Relaxed structures: amorphous SiO2/HfO2 with an oxide layer of 75% Cs and 25% P

Each slab has the added oxide between SiO2 below and HfO2 above. Learned potentials melted, quenched and relaxed it. DFT then relaxed only its middle, for up to 12 steps.

A slab (Cs6Hf24O104P2Si24), relaxed in r2SCAN:
160
Lattice="10.5 0 0 0 10.5 0 0 0 30" pbc="T T F"
O 7.79 6.24 5.024
O 10.41 6.859 5.014
O 4.939 6.402 5.075
O 6.233 4.165 5.249
O 9.533 4.225 5.354
O 2.525 7.428 5.399
O 0.733 9.463 5.385
O 2.498 0.951 5.564
O 7.831 2.153 5.646
Si 6.339 5.727 5.579
Si 9.263 5.832 5.606
O 10.414 1.648 5.67
Si 0.988 7.881 5.734
O 5.089 1.95 5.808
Si 1.001 0.464 6.012
Si 6.422 2.822 6.116
Si 9.294 2.764 6.08
Si 3.802 6.824 6.191
Si 3.625 1.691 6.475
O 2.949 3.075 6.962
O 3.467 5.588 7.224
O 6.349 5.993 7.186
O 9.305 6.053 7.231
O 4.55 7.909 7.156
O 0.857 7.606 7.337
O 0.977 0.293 7.618
O 1.061 4.887 7.573
O 3.947 0.714 7.709
O 9.174 3.035 7.703
O 6.599 3.22 7.703
O 7.126 8.416 7.66
Si 2.572 4.368 7.836
Si 5.906 7.375 7.891
Si 0.24 6.236 7.966
O 9.079 9.995 8.349
O 6.504 0.295 8.454
Si 7.905 3.385 8.681
Si 7.565 9.588 8.68
Si 0.064 10.41 8.836
Si 4.954 0.711 8.989
O 2.902 4.068 9.374
O 5.527 7.185 9.437
O 7.951 4.833 9.48
O 0.245 6.442 9.557
O 10.489 1.229 9.736
O 4.674 2.117 9.746
O 0.865 9.304 9.69
O 8.004 2.33 9.92
O 4.56 10.07 10.069
O 7.435 8.859 10.185
Si 3.528 3.055 10.515
Si 6.325 7.748 10.703
O 2.208 2.11 10.966
Si 0.711 1.583 11.122
Si 7.985 5.245 11.061
Si 0.337 6.398 11.188
Si 1.251 9.199 11.248
O 6.911 6.42 11.432
Si 8.419 2.409 11.507
O 2.796 8.867 11.539
O 9.329 5.933 11.606
Si 4.261 9.649 11.619
O 10.091 2.567 11.781
O 4.151 3.739 11.77
O 0.353 7.973 11.8
O 5.38 8.415 11.827
O 1.408 5.544 11.919
O 0.801 0.128 11.963
O 7.818 3.902 11.962
O 7.886 1.242 12.393
O 4.304 0.115 12.844
Cs 3.834 6.101 12.987
Cs 8.418 9.217 13.057
Cs 5.683 2.462 13.691
Cs 10.305 4.42 14.095
Cs 2.221 0.661 14.705
O 7.528 4.587 15.367
O 10.479 2.342 16.533
P 7.19 4.273 16.767
O 5.853 3.473 16.929
Cs 7.032 8.55 17.054
O 2.339 9.502 17.302
O 3.843 1.205 17.415
O 8.27 3.256 17.432
P 9.871 3.121 17.628
O 7.133 5.496 17.692
O 10.488 4.521 17.815
O 0.439 7.482 17.799
Si 1.006 8.96 18.018
Hf 4.409 2.848 18.237
O 10.269 10.019 18.215
Hf 3.478 10.435 18.921
O 9.909 2.364 19.031
O 2.858 3.843 19.06
Hf 10.419 6.114 19.222
O 5.057 9.346 19.189
O 8.597 7.257 19.291
O 5.31 6.753 19.47
O 5.525 4.149 19.589
O 1.692 9.214 19.587
O 2.004 6.37 19.667
O 4.689 1.655 19.835
O 8.895 4.772 19.77
Hf 7.105 5.704 19.803
Hf 0.271 0.496 19.928
O 2.084 1.287 19.888
Hf 3.793 5.527 19.997
O 7.5 1.903 20.724
Hf 5.356 8.356 20.937
Hf 1.835 3.08 20.956
Hf 9.023 3.17 20.964
O 0.032 7.173 21.032
Hf 5.811 2.754 21.088
Hf 1.985 7.905 21.125
Hf 8.7 8.266 21.067
O 0.399 4.403 21.285
O 7.071 7.026 21.334
O 0.101 1.912 21.386
O 3.578 9.49 21.424
O 7.099 9.537 21.418
O 10.291 9.721 21.393
O 3.592 4.125 21.508
O 7.143 4.337 21.511
O 3.736 6.929 21.459
O 1.881 3.167 23.115
O 5.379 3.166 23.115
O 8.88 3.166 23.116
O 1.878 8.416 23.116
O 5.38 8.416 23.118
O 8.88 8.416 23.118
O 1.881 0.442 23.311
O 5.382 0.441 23.31
O 8.88 0.44 23.315
O 1.883 5.692 23.308
O 5.379 5.691 23.311
O 8.881 5.69 23.314
Hf 0.132 4.578 23.599
Hf 3.631 4.577 23.6
Hf 7.129 4.578 23.6
Hf 0.131 9.827 23.602
Hf 3.63 9.828 23.6
Hf 7.13 9.827 23.604
Hf 1.882 1.914 24.698
Hf 5.381 1.912 24.698
Hf 8.88 1.913 24.7
Hf 1.882 7.162 24.698
Hf 5.38 7.162 24.7
Hf 8.881 7.162 24.701
O 0.131 0.765 25.125
O 3.632 0.765 25.125
O 7.129 0.765 25.129
O 0.131 3.204 25.069
O 3.63 3.205 25.071
O 7.126 3.204 25.07
O 0.134 6.012 25.124
O 3.631 6.014 25.127
O 7.129 6.016 25.124
O 0.131 8.452 25.073
O 3.626 8.456 25.07
O 7.13 8.455 25.076

A slab (Cs6Hf24O104P2Si24), relaxed in r2SCAN:
160
Lattice="10.5 0 0 0 10.5 0 0 0 30" pbc="T T F"
O 8.519 3.264 5.133
O 7.074 5.351 5.063
O 4.987 6.878 5.223
O 9.658 9.838 5.254
O 0.181 1.954 5.402
O 0.359 4.674 5.414
O 10.15 7.222 5.425
O 5.812 2.971 5.501
O 3.707 4.437 5.537
O 2.232 6.563 5.492
O 7.643 7.976 5.503
Si 7.146 3.866 5.731
Si 6.57 6.749 5.713
Si 9.993 3.36 5.825
Si 3.713 6.039 5.885
Si 9.18 8.419 5.93
Si 0.732 6.16 5.994
Si 0.029 0.477 6.053
O 3.584 1.677 6.146
Si 4.358 3.107 6.234
O 1.559 10.446 6.262
Si 2.772 0.63 7.104
O 6.54 6.491 7.301
O 9.819 3.483 7.436
O 7.267 3.893 7.356
O 9.779 0.637 7.498
O 3.912 6.239 7.489
O 9.44 8.628 7.549
O 0.684 6.24 7.624
O 3.672 9.899 7.706
O 4.418 3.445 7.805
O 2.139 1.494 8.332
Si 8.556 4.02 8.311
Si 5.299 6.483 8.313
O 8.817 5.601 8.634
Si 9.726 9.904 8.574
Si 10.3 6.195 9.03
O 5.178 7.98 8.968
Si 4.06 9.171 9.165
Si 4.899 3.696 9.29
O 5.487 5.23 9.376
O 8.396 10.265 9.449
O 0.552 10.16 9.496
Si 1.248 1.145 9.614
O 0.186 2.313 9.702
O 8.387 3.313 9.75
O 5.811 2.422 9.811
O 9.977 7.628 9.849
O 2.877 8.474 10.034
O 4.699 10.43 9.993
O 3.544 3.564 10.141
O 0.535 5.264 10.119
Si 9.581 2.827 10.744
Si 5.406 1.153 10.766
O 2.164 1.286 10.945
Si 8.279 0.154 11.01
Si 3.044 2.621 11.342
O 6.727 0.445 11.447
Si 9.952 8.086 11.428
O 9.046 1.481 11.52
O 2.321 6.153 11.488
Si 2.503 7.775 11.531
Si 1.083 4.925 11.708
O 10.17 3.808 11.832
O 8.973 9.388 11.752
O 4.406 1.835 11.901
O 0.965 8.401 11.882
O 2.15 3.665 12.161
O 9.193 6.985 12.335
O 3.526 8.239 12.646
O 0.622 5.553 13.199
Cs 6.386 8.153 13.238
Si 9.655 6.086 13.639
Cs 2.054 0.055 13.826
O 8.402 5.102 14.003
Cs 3.787 5.389 14.102
Cs 8.419 2.233 14.498
O 3.007 2.72 14.82
O 9.74 6.869 15.051
Hf 8.252 5.617 16.008
O 6.635 4.38 16.195
P 2.718 2.752 16.285
O 7.141 7.463 16.281
O 1.625 1.698 16.699
O 9.562 4.159 16.66
O 2.055 4.063 16.818
O 4.057 2.498 17.07
Cs 1.262 6.918 17.05
O 7.18 1.609 17.212
Hf 5.95 3.172 17.588
Hf 0.318 3.095 17.773
O 8.876 6.477 17.894
Hf 7.638 8.072 18.047
O 4.678 4.842 18.53
O 9.695 1.637 18.616
O 9.082 9.502 18.601
Cs 3.342 0.248 18.926
O 3.638 7.105 18.887
Hf 7.74 0.875 18.967
O 7.14 4.107 19.01
O 6.499 9.509 19.052
O 6.139 6.881 19.199
P 4.774 6.125 19.301
O 5.964 1.867 19.431
O 1.654 2.658 19.396
O 10.089 4.146 19.476
Hf 8.577 5.349 19.554
O 1.079 8.263 20.201
O 8.32 7.542 20.252
Hf 9.789 9.117 20.456
O 8.209 2.093 20.663
Hf 10.281 2.2 20.668
Hf 2.565 3.777 20.769
O 1.833 5.648 20.787
O 4.519 5.948 20.837
Hf 2.77 7.457 20.756
Hf 6.47 3.208 20.883
Hf 6.451 8.559 20.873
O 0.432 0.281 20.965
O 4.492 3.322 21.133
O 4.477 8.751 21.068
O 7.945 10.008 21.153
O 7.77 4.927 21.276
O 1.018 3.221 21.81
O 2.764 1.634 22.755
O 6.269 1.631 22.754
O 9.767 1.634 22.758
O 2.763 6.885 22.756
O 6.268 6.881 22.752
O 9.769 6.882 22.752
O 6.267 4.354 22.945
O 6.268 9.603 22.948
O 9.766 9.605 22.948
O 2.767 4.355 22.951
O 9.768 4.354 22.953
O 2.766 9.607 22.953
Hf 1.015 0.221 23.24
Hf 4.518 0.219 23.237
Hf 8.017 0.221 23.238
Hf 1.018 5.471 23.24
Hf 4.517 5.469 23.236
Hf 8.018 5.468 23.234
Hf 2.767 2.883 24.34
Hf 6.267 2.883 24.337
Hf 9.766 2.883 24.344
Hf 2.766 8.133 24.341
Hf 6.267 8.131 24.337
Hf 9.766 8.132 24.338
O 1.017 1.588 24.715
O 4.516 1.586 24.709
O 8.017 1.588 24.714
O 1.015 6.838 24.715
O 4.519 6.836 24.71
O 8.018 6.837 24.707
O 1.017 4.031 24.767
O 4.518 4.028 24.763
O 8.013 4.031 24.765
O 1.014 9.281 24.765
O 4.518 9.278 24.764
O 8.016 9.279 24.765

A slab (Cs6Hf24O104P2Si24), relaxed in r2SCAN:
160
Lattice="10.5 0 0 0 10.5 0 0 0 30" pbc="T T F"
O 1.726 0.815 5.059
O 8.563 4.352 5.112
O 8.873 7.211 5.192
O 9.904 9.843 5.18
O 4.494 1.259 5.258
O 7.326 1.817 5.383
O 9.898 2.016 5.417
O 2.766 3.223 5.44
Si 0.227 0.651 5.721
O 5.592 3.574 5.664
O 6.58 5.995 5.721
Si 2.967 1.622 5.751
Si 8.563 2.838 5.798
Si 8.208 5.837 5.768
Si 5.797 2.002 5.926
O 1.761 5.754 5.945
Si 9.53 8.482 6.008
Si 2.728 4.519 6.394
Si 5.654 4.928 6.529
O 0.451 7.987 6.561
O 4.114 5.325 6.655
Si 1.43 6.865 7.096
O 8.553 8.902 7.221
O 0.432 0.506 7.337
O 2.876 1.287 7.345
O 8.64 5.703 7.339
O 8.455 3.114 7.412
O 5.712 1.647 7.496
O 2.737 7.598 7.726
O 2.188 3.916 7.809
O 6.353 4.644 7.976
Si 7.969 4.474 8.186
Si 1.719 0.686 8.32
O 0.811 6.047 8.348
O 6.681 10.021 8.639
Si 8.082 9.222 8.718
Si 5.956 0.937 8.902
Si 1.654 4.832 9.016
O 2.192 9.792 8.971
Si 2.809 8.331 9.169
O 7.892 7.833 9.544
O 1.364 1.601 9.611
O 9.126 10.137 9.585
O 8.364 4.508 9.729
O 4.351 8.27 9.687
O 4.613 0.686 9.784
O 6.892 1.919 9.791
O 2.954 5.326 9.884
O 0.63 4.168 10.039
O 1.959 7.627 10.399
Si 2.629 6.323 11.142
Si 1.363 1.414 11.233
Si 7.748 7.734 11.162
Si 9.265 10.273 11.207
Si 8.247 4.687 11.334
Si 4.714 8.223 11.284
Si 4.342 0.616 11.403
Si 7.023 1.939 11.408
O 0.285 0.226 11.588
O 7.774 6.198 11.642
O 6.28 8.23 11.576
O 2.886 1.212 11.72
Si 0.63 4.245 11.66
O 8.243 0.919 11.781
O 8.835 8.795 11.795
O 7.301 3.472 11.875
O 3.958 6.893 11.889
O 4.203 9.599 11.933
O 5.608 1.429 12.05
O 0.962 2.733 12.085
O 9.643 4.584 12.122
O 1.655 5.447 12.11
Cs 4.298 4.114 14.345
Cs 7.407 1.12 15.142
Cs 0.98 10.398 15.166
O 4.673 10.434 15.434
O 1.502 4.527 15.694
Cs 6.1 8.081 15.791
O 2.611 2.312 16.029
O 6.356 5.318 16.145
O 8.919 9.272 16.319
O 5.339 2.582 16.359
O 0.229 2.52 16.606
P 1.57 3.308 16.592
Cs 9.32 5.913 16.572
Hf 4.092 1.031 16.849
O 8.057 2.973 17.144
Cs 3.089 6.514 17.274
Hf 6.283 3.943 17.453
O 2.471 10.299 17.499
P 8.741 9.339 17.825
O 1.903 3.704 18.052
O 7.543 8.447 18.248
O 8.512 0.287 18.315
Hf 9.492 2.418 18.292
O 4.64 4.437 18.497
O 10.042 8.73 18.508
O 5.024 0.855 18.6
O 9.985 4.278 18.955
O 0.26 0.936 19.195
O 4.889 7.867 19.196
Hf 1.612 9.895 19.196
O 7.055 4.438 19.541
O 1.738 7.882 19.626
Hf 1.816 4.054 20.128
O 8.634 2.366 20.199
Hf 6.744 8.023 20.17
O 8.42 6.62 20.274
O 3.341 2.805 20.362
Hf 5.06 4.402 20.385
O 3.141 9.951 20.443
Hf 4.572 0.982 20.473
Hf 8.848 4.527 20.537
O 3.165 5.66 20.463
Hf 10.099 7.749 20.5
Hf 9.319 0.512 20.624
Hf 3.598 7.679 20.612
O 8.406 9.234 20.648
O 0.354 5.918 20.986
O 0.393 9.648 21.042
O 5.773 9.646 21.025
O 5.782 2.56 21.054
O 0.591 2.888 21.073
O 5.733 6.329 21.052
O 4.457 0.878 22.643
O 9.708 0.877 22.638
O 4.46 4.377 22.643
O 9.71 4.377 22.637
O 4.458 7.88 22.643
O 9.708 7.879 22.638
O 1.736 0.879 22.837
O 6.985 0.879 22.84
O 1.739 4.378 22.836
O 6.987 4.379 22.84
O 1.737 7.878 22.837
O 6.985 7.881 22.841
Hf 0.625 2.629 23.121
Hf 5.874 2.629 23.128
Hf 0.626 6.127 23.121
Hf 5.875 6.129 23.127
Hf 0.624 9.628 23.121
Hf 5.872 9.63 23.13
Hf 3.208 0.878 24.228
Hf 8.461 0.878 24.224
Hf 3.211 4.377 24.227
Hf 8.463 4.378 24.224
Hf 3.208 7.877 24.227
Hf 8.461 7.879 24.224
O 2.063 2.629 24.65
O 4.505 2.628 24.6
O 9.756 2.629 24.592
O 4.505 6.128 24.597
O 9.757 6.126 24.592
O 2.063 9.628 24.649
O 4.504 9.628 24.602
O 9.756 9.629 24.595
O 7.316 2.629 24.653
O 2.064 6.128 24.651
O 7.317 6.131 24.652
O 7.316 9.63 24.653

A slab (Cs6Hf24O104P2Si24), relaxed in r2SCAN:
160
Lattice="10.5 0 0 0 10.5 0 0 0 30" pbc="T T F"
O 9.453 1.031 5.074
O 2.692 1.472 5.087
O 0.976 9.902 5.066
O 3.265 4.152 5.309
O 4.354 6.725 5.333
O 9.105 8.671 5.273
O 3.424 9.337 5.26
O 8.498 3.562 5.456
Si 9.963 10.041 5.586
O 0.69 3.065 5.705
O 5.934 4.643 5.744
Si 2.359 10.477 5.682
Si 2.338 2.895 5.837
O 8.193 6.123 5.8
Si 9.647 2.476 5.869
Si 4.397 5.188 5.947
Si 4.208 8.184 6.08
Si 7.524 4.675 6.184
Si 8.807 7.499 6.406
O 5.645 8.907 6.358
O 9.979 10.101 7.208
O 2.252 0.192 7.314
O 10.143 7.243 7.269
O 9.347 2.107 7.433
O 2.799 2.696 7.394
O 3.351 7.867 7.433
O 3.961 5.355 7.516
O 7.769 8.031 7.513
Si 6.704 9.219 7.543
O 7.481 0.161 7.56
O 7.533 4.379 7.771
Si 9.003 0.622 7.99
Si 2.952 1.328 8.258
Si 3.072 6.487 8.268
O 1.5 6.109 8.401
O 4.458 0.77 8.522
Si 0.259 7.063 8.757
O 5.914 9.093 8.939
Si 7.078 4.67 9.288
O 1.535 0.982 9.425
O 9.264 0.657 9.543
Si 5.171 10.348 9.622
O 5.669 4.004 9.711
O 7.012 6.29 9.669
O 3.808 6.593 9.711
O 0.816 8.332 9.659
O 3.433 2.453 9.796
O 9.802 6.254 9.8
O 8.289 3.947 10.082
O 6.351 0.753 10.312
Si 0.205 0.938 10.285
Si 4.465 3.289 10.6
O 4.128 9.633 10.652
O 10.394 2.354 11.074
Si 4.127 6.043 11.187
Si 6.859 6.938 11.165
Si 9.11 3.302 11.293
Si 0.753 8.759 11.253
O 3.666 4.524 11.404
Si 9.672 6.202 11.417
O 0.011 10.187 11.365
O 6.525 8.536 11.571
Si 6.58 1.521 11.708
O 5.298 2.513 11.842
O 5.65 6.08 11.773
O 8.226 6.67 11.946
Si 3.603 8.825 11.943
O 7.95 2.365 12.022
O 9.8 4.663 12.002
O 0.176 7.38 11.984
O 3.456 7.202 12.091
O 2.066 9.203 12.113
O 6.595 0.275 12.805
P 6.245 9.259 12.978
O 4.666 9.254 13.128
O 6.918 8.634 14.114
Cs 1.734 5.566 14.219
Cs 0.378 1.778 14.833
Cs 5.964 3.683 14.769
O 7.985 2.033 15.79
O 2.761 3.156 15.763
O 1.876 8.189 15.958
Cs 9.307 8.649 16.083
O 2.881 6.048 16.789
Cs 3.641 0.174 16.981
P 2.079 7.335 17.198
Hf 3.179 3.997 17.405
O 10.076 3.395 17.486
O 5.093 4.335 17.463
Hf 8.588 2.082 17.556
O 0.686 6.867 17.734
O 9.658 0.446 17.757
Cs 5.663 7.247 17.802
O 2.875 8.082 18.296
O 3.855 2.459 18.723
O 6.918 2.001 18.885
O 2.033 4.748 18.991
O 8.549 8.157 18.974
O 1.407 1.801 19.106
O 6.806 5.134 19.171
Hf 5.604 3.53 19.294
Hf 0.321 3.646 19.332
O 0.818 8.971 19.489
Hf 0.054 0.323 19.605
Hf 10.276 7.209 19.61
O 9.622 5.207 19.767
O 9.422 2.243 19.912
O 3.621 10.425 20.162
Hf 2.654 8.696 20.493
Hf 2.835 1.762 20.556
O 3.808 7.041 20.569
Hf 7.728 1.559 20.785
O 4.151 3.782 20.78
Hf 2.844 5.337 20.806
Hf 7.841 5.502 20.775
Hf 7.757 8.714 20.764
O 9.006 10.391 20.782
O 1.298 6.927 21.068
O 1.356 0.27 21.227
O 1.399 3.544 21.185
O 6.886 3.488 21.15
O 6.569 7.077 21.159
O 9.092 7.217 21.247
O 6.535 10.463 21.151
O 2.528 1.797 22.835
O 7.778 1.796 22.837
O 2.527 5.291 22.833
O 7.777 5.293 22.838
O 2.526 8.796 22.83
O 7.775 8.794 22.835
O 0 1.8 23.031
O 5.249 1.792 23.024
O 5.249 5.289 23.029
O 10.498 5.295 23.029
O 5.248 8.79 23.027
O 10.498 8.796 23.031
Hf 1.114 0.047 23.317
Hf 6.365 0.042 23.317
Hf 1.117 3.547 23.319
Hf 6.367 3.541 23.318
Hf 1.112 7.045 23.314
Hf 6.363 7.041 23.318
Hf 3.782 1.791 24.418
Hf 9.03 1.796 24.422
Hf 3.779 5.288 24.419
Hf 9.03 5.293 24.422
Hf 3.776 8.79 24.416
Hf 9.027 8.794 24.421
O 2.484 0.042 24.79
O 4.926 0.041 24.84
O 7.733 0.045 24.793
O 10.175 0.046 24.842
O 2.486 3.545 24.794
O 4.928 3.537 24.843
O 7.736 3.545 24.794
O 10.178 3.547 24.847
O 2.482 7.046 24.786
O 4.923 7.039 24.842
O 7.732 7.047 24.793
O 10.174 7.043 24.843

A slab (Cs6Hf24O104P2Si24), relaxed in r2SCAN:
160
Lattice="10.5 0 0 0 10.5 0 0 0 31" pbc="T T F"
O 9.097 1.572 5.472
O 8.231 4.339 5.56
O 7.171 6.848 5.562
O 8.261 9.441 5.617
O 0.413 10.182 5.861
Si 9.341 0.075 6.123
O 5.529 4.785 6.232
Si 7.1 5.345 6.242
Si 7.196 8.347 6.249
O 3.192 10.084 6.213
Si 8.939 3.014 6.263
O 5.653 8.899 6.267
O 5.599 0.946 6.446
O 2.897 3.779 6.685
O 10.487 3.394 6.774
Si 4.717 10.113 6.832
Si 1.708 10.411 6.844
O 1.726 1.472 7.283
O 7.702 2.66 7.287
Si 1.526 3.075 7.348
Si 4.393 4.19 7.29
Si 6.295 1.896 7.584
O 9.164 0.213 7.74
O 7.541 5.536 7.802
O 7.702 8.119 7.779
O 5.116 2.912 7.986
O 1.435 9.415 8.101
O 4.487 10.1 8.442
O 4.138 5.215 8.523
Si 7.386 6.855 8.745
O 6.744 0.899 8.776
O 1.603 3.578 8.882
Si 8.28 0.438 9.061
O 5.848 6.997 9.244
Si 1.593 9.472 9.693
O 9.043 1.631 9.837
Si 4.965 5.772 9.792
O 8.383 6.664 9.991
Si 4.375 9.948 10.046
O 8.142 9.713 10.104
O 1.425 0.526 10.177
O 3.059 8.989 10.2
Si 1.284 3.81 10.439
O 5.947 4.621 10.424
O 0.539 8.48 10.399
O 3.953 0.844 10.809
O 5.638 9.345 10.767
O 10.262 3.589 10.902
O 1.662 5.313 10.874
O 4.019 6.389 10.937
Si 9.235 2.36 11.246
Si 2.442 1.218 11.26
O 2.314 2.838 11.252
Si 7.124 9.606 11.422
Si 8.32 6.832 11.605
O 7.813 3.042 11.693
Si 6.767 4.258 11.782
Si 2.695 6.116 11.802
Si 0.485 8.081 11.968
O 7.468 8.107 12.033
O 9.828 6.967 12.194
O 7.614 5.539 12.289
O 9.964 1.464 12.372
O 1.912 7.391 12.413
O 7.202 0.198 12.519
O 2.003 0.699 12.719
O 5.59 3.93 12.89
O 0.176 9.375 12.863
O 3.22 5.223 13.074
Si 0.446 0.472 13.269
Si 4.101 3.951 13.464
O 3.575 2.93 14.455
Cs 5.188 0.477 14.729
O 0.278 0.683 14.802
Cs 8.322 8.961 14.914
Cs 9.595 3.405 15.306
Cs 1.429 8.47 16.122
O 7.533 7.001 16.706
O 7.441 2.154 16.846
Cs 2.106 1.802 16.989
O 7.25 4.596 16.963
O 3.905 9.25 17.055
O 6.723 10.034 17.148
O 5.175 3.041 17.338
P 6.652 3.243 17.545
P 7.921 5.958 17.676
Cs 4.367 6.174 17.738
O 9.755 9.676 17.75
O 9.446 5.71 17.793
Hf 8.244 0.488 18.041
O 9.555 2.067 18.242
Hf 5.136 9.768 18.396
O 6.811 3.393 19.092
O 7.308 5.988 19.07
O 3.781 0.801 19.17
O 6.419 0.864 19.318
O 1.201 7.654 19.328
O 5.818 8.161 19.323
O 3.772 3.987 19.407
O 1.067 4.254 19.434
O 0.931 0.678 19.636
Hf 10.414 9.33 19.637
Hf 4.825 2.395 19.713
Hf 10.413 6.018 19.735
Hf 10.269 2.663 19.971
O 8.693 10.317 19.986
O 9.128 7.641 20.208
O 9.235 4.561 20.44
Hf 7.103 7.608 20.693
O 3.474 9.329 20.847
Hf 2.453 0.575 20.973
Hf 7.438 4.109 21.018
Hf 2.525 4.225 20.962
O 3.457 6.038 20.994
Hf 7.34 0.715 21.119
O 8.65 2.288 21.121
Hf 2.427 7.68 21.1
O 3.532 2.318 21.273
O 1.057 2.48 21.522
O 6.137 2.477 21.453
O 6.486 5.854 21.5
O 0.925 5.981 21.486
O 0.941 9.361 21.496
O 6.53 9.397 21.554
O 2.211 0.658 23.155
O 7.463 0.665 23.162
O 2.213 4.162 23.156
O 7.463 4.156 23.161
O 2.212 7.66 23.16
O 7.462 7.66 23.16
O 4.935 0.661 23.351
O 10.184 0.659 23.35
O 4.935 4.159 23.354
O 10.185 4.161 23.352
O 4.936 7.659 23.355
O 10.184 7.66 23.354
Hf 0.799 2.41 23.637
Hf 6.052 2.41 23.647
Hf 0.8 5.911 23.642
Hf 6.049 5.909 23.644
Hf 0.8 9.41 23.64
Hf 6.05 9.411 23.642
Hf 3.463 0.658 24.74
Hf 8.715 0.659 24.745
Hf 3.463 4.158 24.743
Hf 8.715 4.159 24.745
Hf 3.464 7.658 24.744
Hf 8.714 7.659 24.744
O 2.169 2.411 25.11
O 7.42 2.413 25.124
O 2.169 5.91 25.117
O 7.42 5.911 25.117
O 2.169 9.414 25.115
O 7.42 9.413 25.115
O 4.61 2.407 25.169
O 9.863 2.409 25.166
O 4.611 5.908 25.169
O 9.861 5.91 25.168
O 4.61 9.409 25.166
O 9.861 9.41 25.168

A slab (Cs6Hf24O104P2Si24), relaxed in r2SCAN:
160
Lattice="10.5 0 0 0 10.5 0 0 0 31" pbc="T T F"
O 8.393 4.509 5.388
O 8.244 7.063 5.377
O 7.973 9.884 5.462
O 0.347 5.81 5.599
O 7.394 2.097 5.73
O 5.726 4.216 5.862
O 3.001 4.612 5.891
Si 9.213 5.822 5.914
O 9.852 1.128 6.066
Si 8.248 0.815 6.238
Si 7.237 3.66 6.166
Si 8.273 8.459 6.219
O 0.649 3.451 6.309
Si 1.443 4.853 6.402
O 4.195 2.248 6.499
Si 4.308 3.884 6.586
O 9.821 8.393 6.655
Si 0.405 1.994 6.946
O 1.873 1.411 7.197
O 9.158 5.789 7.541
O 1.326 9.439 7.466
Si 3.43 1.327 7.586
O 7.431 8.527 7.634
O 3.8 10.243 7.691
O 7.784 0.582 7.792
O 7.485 3.846 7.779
O 1.698 5.361 7.932
Si 0.031 8.687 8.058
O 4.382 4.26 8.19
O 10.147 2.132 8.341
O 3.086 7.684 8.253
Si 2.68 9.255 8.313
Si 8.338 4.94 8.637
Si 7.905 9.722 8.673
Si 1.965 6.646 8.872
O 0.535 7.417 8.929
O 9.495 9.501 9.002
O 3.798 1.893 9.058
Si 4.424 3.308 9.524
O 7.434 5.883 9.622
O 9.356 4.173 9.681
Si 9.941 2.658 9.807
O 2.278 9.684 9.837
O 6.839 9.767 9.901
O 5.883 3.106 10.256
O 2.595 6.408 10.327
O 4.708 8.137 10.326
O 8.922 1.595 10.469
O 3.438 3.907 10.63
O 0.822 2.623 10.655
Si 5.572 9.383 10.873
O 4.422 0.015 11.171
Si 6.954 6.085 11.187
Si 3.821 6.977 11.332
Si 2.917 9.873 11.316
O 5.359 6.202 11.442
Si 6.356 3.283 11.821
O 7.868 7.322 11.822
O 7.296 4.641 11.935
Si 8.73 1.206 12.027
O 1.964 0.507 12.053
Si 1.209 1.966 12.104
O 3.011 8.375 12.083
Si 3.486 4.087 12.24
O 8.582 10.104 12.236
O 7.343 2.065 12.373
Cs 0.201 6.048 12.389
O 6.18 9.13 12.375
O 3.277 5.685 12.56
O 4.971 3.485 12.688
Si 7.726 8.753 12.734
O 10.164 1.728 12.754
O 2.205 3.117 12.771
O 8.102 8.472 14.243
Cs 4.371 8.894 14.939
Cs 7.964 3.374 15.017
O 4.681 1.392 15.404
O 6.96 0.337 15.563
Hf 8.126 9.24 16.245
P 5.736 0.953 16.38
O 0.339 3.914 16.83
Cs 1.255 6.879 16.778
O 8.952 5.545 16.941
O 6.834 8.178 17.131
O 9.846 8.854 17.078
O 6.284 2.093 17.258
O 5.195 10.325 17.3
Cs 2.565 2.202 17.465
Cs 5.903 5.478 17.452
P 9.612 4.355 17.613
O 8.557 3.196 17.697
O 8.094 10.445 18.026
Hf 7.669 1.81 18.947
Hf 6.283 9.235 18.858
O 0.952 10.453 18.861
O 9.983 4.639 19.113
Hf 9.729 9.454 19.061
O 2.578 6.964 19.514
O 10.093 7.508 19.64
O 4.933 8.118 19.568
O 4.798 4.138 19.727
O 6.053 0.59 19.782
O 9.46 1.576 19.761
O 7.275 5.867 19.963
O 7.897 8.786 20.05
Hf 0.995 6.081 20.229
O 7.637 3.207 20.433
O 1.645 4.178 20.375
O 3.008 1.78 20.481
Hf 1.33 0.557 20.665
Hf 9.657 3.405 20.919
Hf 6.253 4.595 21.021
Hf 8.451 7.058 20.981
O 2.853 9.736 21.009
Hf 3.41 3.718 21.088
Hf 3.646 7.732 21.119
Hf 4.587 0.515 21.203
O 10.399 9.758 21.268
O 9.84 5.515 21.542
O 5.128 2.484 21.647
O 4.704 5.861 21.622
O 0.487 2.152 21.768
O 5.182 9.254 21.947
O 1.731 6.655 21.956
O 7.147 6.545 22.59
O 9.33 7.736 22.819
O 8.881 3.532 22.922
O 3.725 4.085 23.176
O 3.743 0.705 23.336
O 6.356 0.703 23.285
O 9.063 0.807 23.314
O 6.253 4.15 23.295
O 3.793 7.554 23.3
Hf 10.15 9.615 23.25
O 0.971 4.177 23.519
Hf 0.301 6.174 23.502
Hf 5.233 2.431 23.672
Hf 5.339 5.965 23.702
O 1.043 0.518 23.843
Hf 10.401 2.376 23.779
O 1.065 8.122 24.049
Hf 5.14 9.644 24.015
Hf 7.914 7.386 24.373
O 5.938 7.913 24.504
Hf 7.825 4.078 24.697
O 9.218 5.811 24.709
Hf 2.519 4.18 24.821
O 8.653 9.286 24.812
Hf 7.693 0.765 24.85
Hf 2.618 0.901 24.983
Hf 2.759 7.527 24.959
O 3.866 2.501 25.212
O 6.587 2.517 25.18
O 3.944 5.793 25.221
O 6.788 5.752 25.199
O 9.062 2.434 25.331
O 1.489 5.936 25.263
O 1.388 2.51 25.384
O 3.32 9.482 25.407
O 6.077 10.322 25.59
